Relaxed point defects in Cd3In3As2PSe3 (Cm)

Each is one defect in a periodic cell, named by the atoms that it adds and removes. Nearby atoms may have rearranged, and its site needn't be the most stable one. Unless it was free, the lattice is the bulk crystal's, which may come from another functional.

In in place of one Se atom (As8Cd12In13P4Se11, charge +1), relaxed in r2SCAN:
48
Lattice="-6.1899 -6.4346 7.0695 -6.1899 6.4346 7.0695 -8.6672 -6.4346 -7.0711" pbc="T T T"
Se -9.921 -4.185 -3.544
Cd -7.225 -4.625 -3.133
Cd -11.128 -6.341 -2.585
As -7.402 -4.343 -0.362
As -14.86 -8.568 0.033
P -11.131 -6.352 -0.042
As -3.693 -2.114 -0.049
P -7.442 -0.016 0.014
As -11.292 -1.872 0.247
In -8.661 -2.179 0.604
In -8.704 -6.361 0.708
In -12.373 -4.276 0.719
In -4.985 -4.273 0.693
In -12.319 -8.442 0.77
In -5.02 -0.021 0.799
In -12.719 0.593 1.338
In -11.523 -1.565 3.144
Se -12.363 -8.598 3.415
Se -8.593 -6.427 3.378
Se -12.367 -4.493 3.434
Se -4.998 -4.275 3.367
Se -8.589 -2.236 3.373
Se -16.093 -2.069 3.439
Se -16.117 -6.427 3.534
Se -4.951 0.019 3.453
Se -8.717 2.108 3.464
Cd -9.899 -8.516 4.401
Cd -17.391 -4.245 4.37
Cd -6.203 2.155 4.448
Cd -9.848 -4.393 4.483
Cd -6.081 -2.143 4.504
Cd -17.407 -8.507 4.587
Cd -13.648 -6.602 4.554
Cd -13.836 -2.579 4.66
Cd -9.408 -0.048 4.747
As -17.367 -4.227 6.992
P -6.217 -6.327 7.099
As -9.964 -4.275 7.076
As -6.227 2.172 7.071
As -13.639 -2.169 7.181
P -9.893 0.007 7.186
In -7.385 4.406 7.837
In -14.908 -4.388 7.869
In -7.501 -4.286 7.929
In -11.128 -2.101 7.917
In -7.441 0.01 7.95
Se -11.175 -2.104 10.582
Cd -12.352 0.067 11.627

In in place of one Se atom (As8Cd12In13P4Se11, charge +3), relaxed in r2SCAN:
48
Lattice="-6.1899 -6.4346 7.0695 -6.1899 6.4346 7.0695 -8.6672 -6.4346 -7.0711" pbc="T T T"
Se -9.904 -4.359 -3.613
Cd -11.195 -6.441 -2.536
Cd -7.617 -3.872 -2.475
P -11.152 -6.452 -0.009
As -7.405 -4.324 0.035
As -11.126 -2.165 0.019
As -3.705 -2.133 0.002
In -12.468 0.093 0.273
In -12.426 -4.4 0.716
In -8.551 -2.079 0.749
In -12.436 -8.498 0.784
In -8.763 -6.433 0.799
In -4.905 -4.287 0.831
In -4.975 -0.006 0.818
In -11.529 -1.416 2.912
Se -12.352 -8.501 3.43
Se -8.672 -6.46 3.435
Se -12.333 -4.27 3.412
Se -16.119 -2.084 3.425
Se -8.721 -2.14 3.442
Se -16.091 -6.416 3.539
Se -4.988 -4.294 3.477
Se -4.971 0.009 3.458
Se -8.71 2.138 3.457
Cd -17.333 -8.616 4.359
Cd -17.357 -4.237 4.41
Cd -6.201 2.148 4.422
Cd -9.894 -8.571 4.479
Cd -13.618 -6.429 4.537
Cd -9.846 -4.38 4.522
Cd -6.121 -2.132 4.47
Cd -13.879 -2.456 4.66
Cd -9.476 0.062 4.793
P -6.251 -6.43 7.044
As -6.235 2.123 7.038
P -13.578 -6.401 7.073
As -9.897 -4.295 7.104
As -17.304 -4.194 7.057
As -6.243 -2.119 7.069
As -13.598 -2.131 7.171
P -9.91 0.003 7.222
In -7.4 4.308 7.841
In -14.82 -4.354 7.888
In -7.402 -4.31 7.866
In -11.091 -2.132 7.927
In -7.474 0.01 7.966
Se -11.161 -2.122 10.574
Cd -12.423 0.013 11.55

In in place of one Se atom (As8Cd12In13P4Se11, charge -1), loosely relaxed in r2SCAN:
48
Lattice="-6.1899 -6.4346 7.0695 -6.1899 6.4346 7.0695 -8.6672 -6.4346 -7.0711" pbc="T T T"
Se -9.565 -4.43 -3.643
Cd -11.023 -6.445 -2.643
Cd -6.793 -4.317 -2.628
P -11.137 -6.44 -0.096
As -11.176 -2.141 -0.109
As -7.443 -4.251 -0.03
As -3.728 -2.161 -0.018
P -7.452 -0.03 0.084
In -12.34 -8.541 0.717
In -8.711 -6.451 0.688
In -12.334 -4.339 0.746
In -12.597 0.022 0.692
In -8.731 -2.118 0.845
In -4.998 -0.002 0.787
In -4.993 -4.288 0.907
Se -12.301 -8.449 3.385
Se -8.642 -6.375 3.353
Se -12.312 -4.615 3.403
Se -15.956 -2.147 3.41
In -12.382 -0.38 3.358
Se -4.892 -0.011 3.448
Se -16.111 -6.464 3.536
Se -5.01 -4.182 3.539
Se -8.874 -1.91 3.523
Se -8.695 2.103 3.546
Cd -17.166 -8.805 4.363
Cd -9.834 -8.502 4.418
Cd -17.31 -4.205 4.375
Cd -9.865 -4.23 4.419
Cd -6.348 -2.033 4.448
Cd -13.43 -2.525 4.544
Cd -6.184 2.1 4.452
Cd -13.683 -6.539 4.622
Cd -10.154 0.274 4.888
P -6.295 -6.457 6.858
As -17.361 -4.311 6.974
As -9.899 -4.286 7.055
As -13.661 -2.259 7.139
As -6.212 -2.145 7.066
As -6.194 2.115 7.072
P -9.912 0.018 7.365
In -7.4 4.333 7.826
In -7.386 -4.38 7.852
In -11.158 -2.144 7.921
In -14.929 -4.4 7.951
In -7.439 -0.012 7.97
Se -11.069 -2.217 10.57
Cd -12.352 -0.024 11.403

In in place of one Se atom (As8Cd12In13P4Se11, charge -3), loosely relaxed in r2SCAN:
48
Lattice="-6.1899 -6.4346 7.0695 -6.1899 6.4346 7.0695 -8.6672 -6.4346 -7.0711" pbc="T T T"
P -8.659 -6.412 -7.043
Se -10.059 -4.313 -3.7
Cd -11.125 -6.468 -2.619
Cd -7.584 -4.084 -2.626
P -11.128 -6.429 -0.107
As -14.86 -4.3 0.007
As -7.509 -4.313 0.023
As -11.219 -2.144 0.009
As -3.649 -2.142 0.019
P -7.528 0.032 0.089
In -5.062 -0.041 0.734
In -12.351 -4.4 0.823
In -4.985 -4.286 0.757
In -8.708 -2.109 0.806
In -12.417 0.072 0.834
In -12.413 -8.459 0.907
In -8.758 -6.448 0.851
Se -16.289 -6.404 3.379
Se -4.969 -4.235 3.425
Se -4.941 -0.08 3.404
Se -8.528 -6.398 3.517
Se -12.48 -4.515 3.47
Se -15.981 -2.134 3.503
Se -8.868 -2.142 3.46
Se -12.477 0.105 3.483
Se -8.55 2.051 3.534
In -12.277 -8.501 3.574
Cd -6.363 -2.141 4.339
Cd -9.8 -8.608 4.422
Cd -10.007 -4.383 4.412
Cd -17.341 -4.227 4.429
Cd -13.414 -2.209 4.392
Cd -17.367 -8.588 4.451
Cd -10.023 0.053 4.505
Cd -6.08 2.072 4.464
Cd -13.889 -6.67 4.602
As -6.237 -2.135 6.927
As -9.973 -4.297 7.038
As -17.362 -4.234 7.017
As -13.665 -2.156 7.048
P -9.979 0.015 7.061
In -7.449 -4.291 7.793
In -7.531 -0.035 7.796
In -14.905 -4.316 7.945
In -11.18 -2.097 7.858
In -7.379 4.345 7.931
Se -11.188 -2.133 10.526
Cd -12.283 0.057 11.62

In in place of one Se atom (As8Cd12In13P4Se11, charge +2, atomic moments summing to 0.5 μB), relaxed in r2SCAN:
48
Lattice="-6.1899 -6.4346 7.0695 -6.1899 6.4346 7.0695 -8.6672 -6.4346 -7.0711" pbc="T T T"
Se -9.946 -4.328 -3.63
Cd -11.16 -6.456 -2.55
Cd -7.609 -3.993 -2.538
P -11.146 -6.433 -0.019
As -7.409 -4.334 0.003
As -3.682 -2.124 -0.011
P -7.409 -0.018 0.004
As -11.188 -2.098 0.061
In -12.391 -8.509 0.747
In -12.394 -4.362 0.721
In -8.636 -2.116 0.723
In -12.473 0.232 0.688
In -8.754 -6.45 0.792
In -4.906 -4.276 0.803
In -4.995 -0.016 0.809
In -11.665 -1.211 3.076
Se -12.338 -8.595 3.406
Se -8.658 -6.426 3.432
Se -12.39 -4.424 3.406
Se -4.991 -4.264 3.447
Se -16.042 -2.075 3.413
Se -8.752 -2.126 3.429
Se -8.701 2.133 3.444
Se -16.099 -6.451 3.537
Se -4.957 -0.001 3.455
Cd -17.34 -4.231 4.326
Cd -6.189 2.145 4.426
Cd -17.37 -8.6 4.45
Cd -9.876 -8.551 4.457
Cd -13.618 -6.533 4.536
Cd -9.925 -4.349 4.473
Cd -6.173 -2.124 4.459
Cd -13.772 -2.499 4.658
Cd -9.404 0.068 4.825
As -17.285 -4.178 6.945
P -6.208 -6.394 7.026
As -6.221 2.134 7.043
As -9.921 -4.302 7.07
As -6.227 -2.129 7.065
As -13.603 -2.163 7.185
P -9.892 0.003 7.24
In -7.428 -4.323 7.838
In -7.362 4.356 7.824
In -14.843 -4.384 7.857
In -11.094 -2.137 7.916
In -7.443 0.008 7.972
Se -11.166 -2.123 10.562
Cd -12.386 0.03 11.551

In in place of one Se atom (As8Cd12In13P4Se11, charge -2, atomic moments summing to 0.5 μB), relaxed in r2SCAN:
48
Lattice="-6.1899 -6.4346 7.0695 -6.1899 6.4346 7.0695 -8.6672 -6.4346 -7.0711" pbc="T T T"
Se -9.85 -4.325 -3.672
Cd -7.273 -4.246 -2.672
Cd -11.061 -6.448 -2.605
P -11.134 -6.448 -0.06
As -11.156 -2.11 -0.075
As -14.829 -8.603 -0.004
As -14.831 -4.304 0.001
As -7.461 -4.249 -0.014
As -3.731 -2.177 -0.028
P -7.436 -0.02 0.066
In -12.299 -8.579 0.748
In -8.703 -6.451 0.715
In -4.97 -4.352 0.803
In -12.303 -4.319 0.753
In -4.995 -0.016 0.785
In -8.7 -2.112 0.855
In -12.577 -0.013 0.89
Se -12.34 -8.482 3.405
Se -8.709 -6.439 3.385
Se -12.348 -4.431 3.412
Se -16.078 -2.164 3.402
Se -4.897 -0.014 3.447
Se -16.023 -6.459 3.52
Se -4.952 -4.317 3.46
Se -8.633 -2.093 3.524
Se -8.637 2.072 3.539
In -12.312 -0.084 3.564
Cd -17.276 -8.653 4.401
Cd -9.883 -8.613 4.414
Cd -17.301 -4.284 4.403
Cd -9.89 -4.261 4.414
Cd -13.543 -2.281 4.447
Cd -6.154 -2.154 4.445
Cd -6.152 2.123 4.451
Cd -13.565 -6.459 4.594
Cd -9.911 -0.002 4.761
P -6.257 -6.456 6.915
As -17.348 -4.36 6.999
As -9.921 -4.29 7.041
As -13.663 -2.237 7.092
P -9.836 -0.016 7.285
In -7.408 -4.378 7.82
In -7.41 4.338 7.823
In -14.899 -4.38 7.944
In -11.16 -2.117 7.873
In -7.392 -0.021 7.952
Se -11.126 -2.159 10.531
Cd -12.437 -0.025 11.462

In in place of one P atom (As8Cd12In13P3Se12, charge -2), loosely relaxed in r2SCAN:
48
Lattice="-6.1899 -6.4346 7.0695 -6.1899 6.4346 7.0695 -8.6672 -6.4346 -7.0711" pbc="T T T"
Se -9.97 -4.255 -3.498
Cd -11.186 -6.431 -2.559
Cd -7.443 -4.286 -2.65
P -11.269 -6.432 -0.015
As -7.422 -4.347 -0.031
As -3.782 -2.166 -0.046
P -7.443 0.002 0.014
As -11.053 -2.148 0.085
In -8.84 -6.434 0.691
In -4.919 -4.361 0.725
In -12.407 -8.579 0.78
In -12.409 -4.287 0.778
In -8.568 -2.151 0.799
In -5.02 0.001 0.756
In -12.343 -0.005 0.951
Se -8.736 -6.436 3.315
Se -4.9 -4.252 3.35
Se -4.983 0.002 3.438
Se -12.391 -8.56 3.458
Se -16.08 -6.433 3.474
Se -12.393 -4.311 3.457
Se -8.618 -2.144 3.465
Se -8.624 2.136 3.466
Se -16.164 -2.181 3.579
Se -12.275 -0.003 3.621
Cd -9.878 -8.571 4.42
Cd -9.881 -4.303 4.419
Cd -13.634 -2.154 4.423
Cd -17.356 -8.518 4.55
Cd -13.624 -6.434 4.537
Cd -6.139 -2.179 4.503
Cd -6.146 2.181 4.501
Cd -17.364 -4.355 4.555
Cd -9.79 -0.006 4.574
As -9.976 -4.265 7.023
As -13.615 -2.09 7.041
As -6.243 -2.218 7.113
P -9.815 -0.001 7.104
As -6.246 2.224 7.111
As -17.25 -4.289 7.159
In -11.113 -2.071 7.798
In -14.764 -4.284 7.869
In -7.359 0.002 7.852
In -7.505 -4.415 7.953
In -7.505 4.419 7.965
Se -11.088 -2.183 10.422
Cd -12.389 0.001 11.305
In -12.285 -0.002 13.936

In in place of one P atom (As8Cd12In13P3Se12, charge -1, atomic moments summing to 0.6 μB), loosely relaxed in r2SCAN:
48
Lattice="-6.1899 -6.4346 7.0695 -6.1899 6.4346 7.0695 -8.6672 -6.4346 -7.0711" pbc="T T T"
Se -9.977 -4.247 -3.482
Cd -11.206 -6.436 -2.566
Cd -7.462 -4.233 -2.619
P -11.204 -6.436 -0.023
As -7.428 -4.28 -0.014
As -3.671 -2.119 -0.039
P -7.433 0 0.015
As -11.14 -2.144 0.073
In -8.765 -6.435 0.678
In -4.894 -4.295 0.695
In -12.397 -8.525 0.802
In -12.395 -4.345 0.801
In -8.622 -2.108 0.813
In -4.991 0 0.767
In -12.335 -0.002 1.043
Se -8.712 -6.436 3.3
Se -4.917 -4.221 3.324
Se -4.992 0 3.439
Se -12.379 -8.543 3.469
Se -16.097 -6.436 3.483
Se -12.379 -4.324 3.468
Se -8.66 -2.132 3.467
Se -8.663 2.129 3.467
Se -16.168 -2.191 3.59
Se -12.349 0 3.661
Cd -9.864 -8.551 4.423
Cd -9.864 -4.322 4.423
Cd -17.399 -8.508 4.528
Cd -13.632 -6.433 4.538
Cd -17.403 -4.366 4.526
Cd -13.654 -2.2 4.45
Cd -6.174 -2.169 4.481
Cd -6.177 2.168 4.48
Cd -9.823 -0.003 4.571
As -9.863 -4.313 7.031
As -17.333 -4.293 7.142
As -13.621 -2.156 7.056
As -6.218 -2.136 7.093
P -9.873 0 7.098
As -6.217 2.14 7.092
In -11.087 -2.138 7.768
In -14.816 -4.329 7.882
In -7.442 0.003 7.873
In -7.363 -4.321 8.005
In -7.36 4.326 8.006
Se -11.106 -2.214 10.397
Cd -12.352 0 11.207
In -12.327 0.003 13.854

In in place of one As atom (As7Cd12In13P4Se12, charge -2), loosely relaxed in r2SCAN:
48
Lattice="-6.1899 -6.4346 7.0695 -6.1899 6.4346 7.0695 -8.6672 -6.4346 -7.0711" pbc="T T T"
Se -9.915 -4.315 -3.607
Cd -11.167 -6.439 -2.555
Cd -7.405 -4.264 -2.642
In -3.65 -2.148 -0.169
P -11.141 -6.476 -0.006
As -7.465 -4.307 -0.034
As -11.164 -2.156 0.001
As -14.804 -4.263 0.08
P -14.769 0.008 0.09
In -12.475 -8.526 0.715
In -8.706 -6.449 0.735
In -12.321 -4.383 0.803
In -4.963 -4.269 0.846
In -8.665 -2.11 0.764
In -5.084 -0.108 0.84
In -12.358 0.046 0.806
Se -12.439 -8.555 3.343
Se -8.608 -6.389 3.366
Se -8.7 -2.125 3.444
Se -8.63 2.076 3.373
Se -16.092 -6.433 3.458
Se -5.009 -4.366 3.546
Se -12.341 -4.33 3.471
Se -12.329 0.015 3.471
Se -4.993 0.048 3.545
Se -16.016 -2.123 3.595
Cd -9.893 -8.581 4.264
Cd -17.351 -4.284 4.42
Cd -6.202 -2.151 4.423
Cd -17.332 -8.584 4.451
Cd -13.6 -6.456 4.515
Cd -9.852 -4.316 4.5
Cd -13.518 -2.155 4.486
Cd -6.217 2.189 4.541
Cd -9.864 0.027 4.579
As -17.334 -4.233 7.041
As -6.308 -2.148 7.04
P -13.694 -6.416 7.05
As -9.955 -4.362 7.111
As -13.544 -2.145 7.09
P -9.939 0.029 7.121
In -14.836 -4.31 7.815
In -7.448 -4.382 7.857
In -11.023 -2.117 7.87
In -7.508 0.051 7.853
In -7.387 4.373 7.98
Se -11.149 -2.126 10.553
Cd -12.409 -0.049 11.694

In in place of one As atom (As7Cd12In13P4Se12, charge -1, atomic moments summing to 0.5 μB), loosely relaxed in r2SCAN:
48
Lattice="-6.1899 -6.4346 7.0695 -6.1899 6.4346 7.0695 -8.6672 -6.4346 -7.0711" pbc="T T T"
Se -9.926 -4.319 -3.595
Cd -11.162 -6.463 -2.558
Cd -7.433 -4.294 -2.616
P -11.142 -6.491 0.002
As -14.768 -4.325 0.04
As -7.506 -4.322 -0.007
As -11.162 -2.156 0.003
In -3.654 -2.145 -0.04
In -12.447 -8.528 0.79
In -8.726 -6.475 0.773
In -12.297 -4.384 0.814
In -5 -4.352 0.776
In -8.672 -2.106 0.788
In -12.334 0.049 0.811
In -5.11 -0.021 0.788
Se -12.411 -8.557 3.45
Se -8.614 -6.387 3.435
Se -8.638 2.073 3.438
Se -16.104 -6.431 3.472
Se -12.362 -4.322 3.475
Se -4.983 -4.315 3.477
Se -16.068 -2.118 3.452
Se -8.68 -2.128 3.46
Se -12.347 0.009 3.472
Se -4.973 0.005 3.489
Cd -9.848 -8.583 4.22
Cd -17.344 -8.586 4.45
Cd -17.343 -4.257 4.413
Cd -13.605 -2.151 4.439
Cd -13.628 -6.425 4.54
Cd -9.886 -4.277 4.505
Cd -6.189 -2.151 4.462
Cd -6.166 2.148 4.503
Cd -9.894 -0.018 4.579
As -17.332 -4.217 7.044
P -20.923 -6.373 7.118
P -13.723 -6.401 7.077
As -9.943 -4.317 7.11
As -6.272 -2.151 7.084
As -13.576 -2.146 7.063
P -9.927 -0.014 7.115
In -14.854 -4.289 7.845
In -7.253 4.364 7.808
In -7.446 -4.373 7.879
In -11.07 -2.115 7.878
In -7.508 0.032 7.877
Se -11.164 -2.125 10.551
Cd -12.348 0.005 11.652

In in place of one Cd atom (As8Cd11In13P4Se12, charge +1), relaxed in r2SCAN:
48
Lattice="-6.1899 -6.4346 7.0695 -6.1899 6.4346 7.0695 -8.6672 -6.4346 -7.0711" pbc="T T T"
P -8.659 -6.428 -7.059
Se -9.893 -4.31 -3.602
Cd -11.138 -6.431 -2.551
Cd -7.419 -4.32 -2.603
As -14.848 -8.585 0.01
P -11.144 -6.432 0.004
As -7.446 -4.285 0.015
As -11.148 -2.15 -0.008
As -3.72 -2.149 0.008
P -7.438 0.005 0.04
In -12.345 -8.534 0.78
In -8.725 -6.454 0.77
In -4.955 -4.379 0.798
In -12.359 -4.336 0.801
In -8.664 -2.093 0.82
In -12.424 -0.006 0.8
In -5.014 0.043 0.801
Se -16.115 -2.126 3.442
Se -12.343 -8.558 3.494
Se -8.676 -6.47 3.482
Se -16.07 -6.445 3.466
Se -12.391 -4.318 3.46
Se -4.962 -4.311 3.451
Se -8.663 -2.129 3.475
Se -12.364 -0.004 3.459
Se -4.945 -0.008 3.452
Se -8.693 2.157 3.487
Cd -17.317 -8.589 4.442
Cd -17.326 -4.297 4.426
Cd -13.625 -2.15 4.423
Cd -6.146 2.154 4.446
In -9.895 -8.583 4.465
Cd -9.924 -4.269 4.455
Cd -6.174 -2.154 4.459
Cd -9.914 -0.026 4.545
Cd -13.626 -6.408 4.563
As -13.611 -2.146 7.05
As -17.341 -4.292 7.051
As -9.889 -4.279 7.067
P -9.888 -0.008 7.087
As -6.188 2.134 7.058
In -14.853 -4.313 7.846
In -7.395 -4.338 7.887
In -11.118 -2.099 7.873
In -7.464 -0.006 7.884
In -7.364 4.333 7.863
Se -11.141 -2.121 10.527
Cd -12.345 -0.005 11.61

Se in place of one P atom (As16Cd24In24P7Se25, charge +1), relaxed in r2SCAN:
96
Lattice="14.8572 0 0.0016 7.4286 12.8691 0.0008 -4.9513 0 14.1399" pbc="T T T"
Se 0.005 -0.001 0.015
P 7.418 0.001 0.009
P 11.144 6.427 0.007
P 18.572 6.445 0.009
In 9.835 0.001 0.831
In 6.229 2.104 0.82
In 9.91 4.348 0.82
In 2.51 4.36 0.836
In 6.143 6.418 0.812
In 13.572 6.451 0.813
In 9.94 8.51 0.837
In 17.339 8.522 0.822
In 13.658 10.765 0.821
In 2.614 0.001 0.853
In 13.551 2.245 0.857
In 6.121 10.623 0.859
Se 2.484 0 3.477
Se 9.911 0 3.472
Se 6.182 2.125 3.467
Se 13.623 2.116 3.478
Se 2.478 4.32 3.474
Se 9.903 4.302 3.467
Se 6.208 6.442 3.461
Se 13.637 6.427 3.462
Se 9.908 8.549 3.475
Se 17.332 8.567 3.469
Se 13.612 10.744 3.468
Se 6.194 10.751 3.479
Cd 4.964 4.292 4.447
Cd 12.394 8.576 4.448
Cd 4.964 -0.001 4.546
Cd 8.665 2.148 4.452
Cd 1.255 2.167 4.459
Cd 12.382 4.291 4.454
Cd 8.668 6.425 4.538
Cd 16.096 6.443 4.54
Cd 4.953 8.576 4.456
Cd 8.685 10.7 4.462
Cd 16.094 10.721 4.453
Cd 12.36 0 4.551
P -2.474 0.001 7.094
P 4.945 0.001 7.093
As 1.234 2.153 7.071
As 8.66 2.154 7.07
As 4.949 4.284 7.062
As 12.38 4.286 7.07
P 1.239 6.437 7.084
P 8.668 6.434 7.084
As 4.952 8.583 7.071
As 12.377 8.586 7.063
As 8.663 10.717 7.074
As 16.089 10.716 7.071
In -0.038 0 7.867
In 7.383 -0.001 7.853
In 3.738 2.102 7.873
In 11.164 2.103 7.862
In 0.025 4.341 7.872
In 7.448 4.339 7.867
In 3.671 6.43 7.863
In 11.101 6.437 7.863
In 7.454 8.526 7.874
In 14.877 8.529 7.87
In 3.736 10.766 7.86
In 11.167 10.766 7.876
Se 0.018 0.001 10.525
Se 7.41 0 10.527
Se 3.704 2.122 10.528
Se 11.153 2.148 10.533
Se -0.002 4.317 10.529
Se 7.424 4.312 10.524
Se 3.734 6.43 10.523
Se 11.163 6.438 10.523
Se 7.428 8.552 10.53
Se 14.853 8.557 10.526
Se 3.727 10.717 10.531
Se 11.134 10.747 10.531
Cd 17.33 12.866 11.418
Cd -1.211 2.151 11.493
Cd 6.181 2.167 11.493
Cd 2.481 4.287 11.501
Cd 9.899 4.309 11.491
Cd 2.471 8.558 11.493
Cd 9.912 8.58 11.502
Cd 6.22 10.718 11.494
Cd 13.611 10.702 11.496
Cd 2.476 0 11.599
Cd 6.192 6.431 11.596
Cd 13.62 6.438 11.597
As 6.147 2.148 14.115
As -1.225 2.189 14.116
As 2.47 4.285 14.119
As 9.923 4.312 14.116
As 2.495 8.559 14.117
As 9.899 8.586 14.12
As 6.203 10.684 14.117
As 13.574 10.724 14.118

Se in place of one As atom (As15Cd24In24P8Se25, charge +1), relaxed in r2SCAN:
96
Lattice="14.8572 0 0.0016 7.4286 12.8691 0.0008 -4.9513 0 14.1399" pbc="T T T"
P 0.002 0 0.014
P 7.432 0.006 0.021
As 3.707 2.151 0.004
As 11.142 2.152 0.001
As 7.43 4.284 0.008
As 14.851 4.285 0.006
P 3.712 6.439 0.028
P 11.147 6.437 0.021
As 7.43 8.583 0.002
In 6.209 2.098 0.803
In 13.645 2.093 0.805
In 2.5 4.338 0.802
In 9.934 4.338 0.803
In 6.148 6.434 0.797
In 13.582 6.44 0.802
In 9.933 8.537 0.805
In 17.354 8.537 0.804
In 6.214 10.773 0.797
In 13.643 10.771 0.799
In 9.862 12.866 0.796
In 17.297 12.864 0.797
Se 2.492 -0.001 3.455
Se 6.194 2.116 3.479
Se 13.612 2.127 3.461
Se 2.463 4.311 3.477
Se 9.908 4.312 3.458
Se 6.213 6.442 3.475
Se 13.634 6.434 3.46
Se 9.905 8.564 3.461
Se 17.33 8.56 3.46
Se 6.194 10.748 3.454
Se 13.621 10.743 3.456
Se 17.351 12.865 3.457
Cd 4.958 4.286 4.345
Cd 1.233 2.132 4.424
Cd 8.693 2.147 4.421
Cd 12.389 4.289 4.437
Cd 4.952 8.601 4.419
Cd 12.389 8.583 4.434
Cd 8.673 10.724 4.435
Cd 16.101 10.721 4.433
Cd 12.384 -0.001 4.525
Cd 8.69 6.438 4.518
Cd 16.087 6.451 4.524
Cd 12.375 12.849 4.518
As 8.662 2.124 7.046
As 1.207 2.169 7.046
As 4.974 8.598 7.043
P -2.478 0.001 7.076
Se 4.955 4.286 7.089
As 12.367 4.288 7.057
P 16.08 6.426 7.076
P 8.667 6.458 7.071
As 12.379 8.591 7.055
As 8.668 10.731 7.056
As 16.096 10.708 7.054
P 12.398 12.868 7.071
In 3.664 1.998 7.914
In 11.172 2.099 7.891
In -0.004 4.344 7.908
In 7.576 4.332 7.912
In 11.107 6.442 7.884
In 3.619 6.545 7.909
In 14.875 8.535 7.895
In 7.467 8.554 7.902
In 3.734 10.778 7.891
In 11.167 10.769 7.89
In 14.824 12.844 7.897
In 7.379 12.866 7.887
Se 0.018 0.012 10.536
Se 3.725 2.144 10.537
Se 11.134 2.125 10.539
Se -0.01 4.312 10.548
Se 7.415 4.31 10.534
Se 3.743 6.418 10.532
Se 11.153 6.437 10.535
Se 14.858 8.548 10.543
Se 7.434 8.57 10.542
Se 3.717 10.734 10.538
Se 11.145 10.756 10.538
Se 14.88 12.859 10.539
Cd -1.24 2.149 11.525
Cd 6.212 2.128 11.529
Cd 2.463 4.288 11.532
Cd 9.915 4.289 11.526
Cd 2.483 8.576 11.523
Cd 9.919 8.59 11.521
Cd 6.2 10.732 11.52
Cd 13.628 10.712 11.519
Cd 2.478 0.006 11.611
Cd 13.612 6.435 11.62
Cd 6.207 6.454 11.618
Cd 17.344 12.863 11.61
As 9.904 8.59 14.136
As 6.19 10.721 14.135
As 13.619 10.716 14.135

P in place of one Se atom (As16Cd24In24P9Se23, charge -1), relaxed in r2SCAN:
96
Lattice="14.8572 0 0.0016 7.4286 12.8691 0.0008 -4.9513 0 14.1399" pbc="T T T"
P 0.002 0.01 0.027
P 7.424 0.005 0.019
As 3.689 2.188 0.005
As 7.413 4.282 0.004
As 14.887 4.284 0.004
P 3.698 6.414 0.023
P 11.144 6.436 0.019
As 7.419 8.582 0
As 14.855 8.579 0.011
As 11.133 10.725 0.004
As 18.562 10.715 0.004
In 2.447 0.025 0.817
In 9.859 0.001 0.802
In 6.185 2.094 0.823
In 13.649 2.119 0.826
In 9.922 4.336 0.806
In 6.126 6.434 0.819
In 13.582 6.411 0.817
In 9.925 8.533 0.809
In 17.367 8.514 0.83
In 6.213 10.774 0.808
In 13.641 10.77 0.809
In 2.497 4.348 0.996
Se 9.919 -0.001 3.462
Se 6.195 2.143 3.473
Se 13.625 2.108 3.476
P 2.466 4.312 3.485
Se 9.91 4.308 3.464
Se 6.216 6.419 3.47
Se 13.639 6.448 3.47
Se 9.9 8.56 3.466
Se 17.313 8.561 3.478
Se 6.181 10.733 3.465
Se 13.61 10.755 3.466
Se 9.902 12.866 3.471
Cd 8.669 2.15 4.441
Cd 1.323 2.28 4.37
Cd 4.797 4.291 4.369
Cd 12.408 4.285 4.428
Cd 4.946 8.56 4.429
Cd 12.389 8.583 4.44
Cd 8.667 10.724 4.442
Cd 16.097 10.718 4.441
Cd 4.942 0.023 4.519
Cd 16.172 6.297 4.478
Cd 8.667 6.43 4.533
Cd 19.814 12.867 4.533
As 1.227 2.144 7.017
As 4.953 4.282 7.016
P 4.944 0.013 7.077
As 8.665 2.158 7.065
As 12.388 4.283 7.057
P 8.67 6.43 7.087
P 16.09 6.44 7.054
As 4.939 8.576 7.058
As 12.377 8.594 7.064
As 8.655 10.716 7.066
As 16.083 10.719 7.066
P 4.953 12.865 7.085
In -0.036 0.013 7.865
In 7.379 0.005 7.865
In 3.72 2.121 7.858
In 11.17 2.099 7.875
In 0.047 4.332 7.861
In 7.43 4.337 7.872
In 3.66 6.408 7.853
In 11.107 6.433 7.869
In 7.444 8.526 7.874
In 14.884 8.519 7.874
In 3.733 10.766 7.873
In 11.162 10.78 7.874
Se 0.008 0.001 10.53
Se 7.442 0 10.53
Se 3.71 2.127 10.528
Se 11.141 2.124 10.533
Se -0.004 4.308 10.526
Se 7.433 4.31 10.534
Se 3.728 6.433 10.525
Se 11.158 6.436 10.53
Se 7.426 8.56 10.535
Se 14.848 8.557 10.536
Se 3.707 10.743 10.535
Se 11.137 10.748 10.535
Cd -1.233 2.154 11.533
Cd 6.192 2.151 11.518
Cd 2.477 4.287 11.52
Cd 9.914 4.287 11.534
Cd 2.477 8.575 11.52
Cd 9.911 8.581 11.529
Cd 6.194 10.724 11.525
Cd 13.623 10.72 11.524
Cd 2.473 0.008 11.609
Cd 9.906 0.002 11.617
Cd 6.189 6.431 11.608
Cd 13.62 6.425 11.622
As 6.191 2.151 14.138
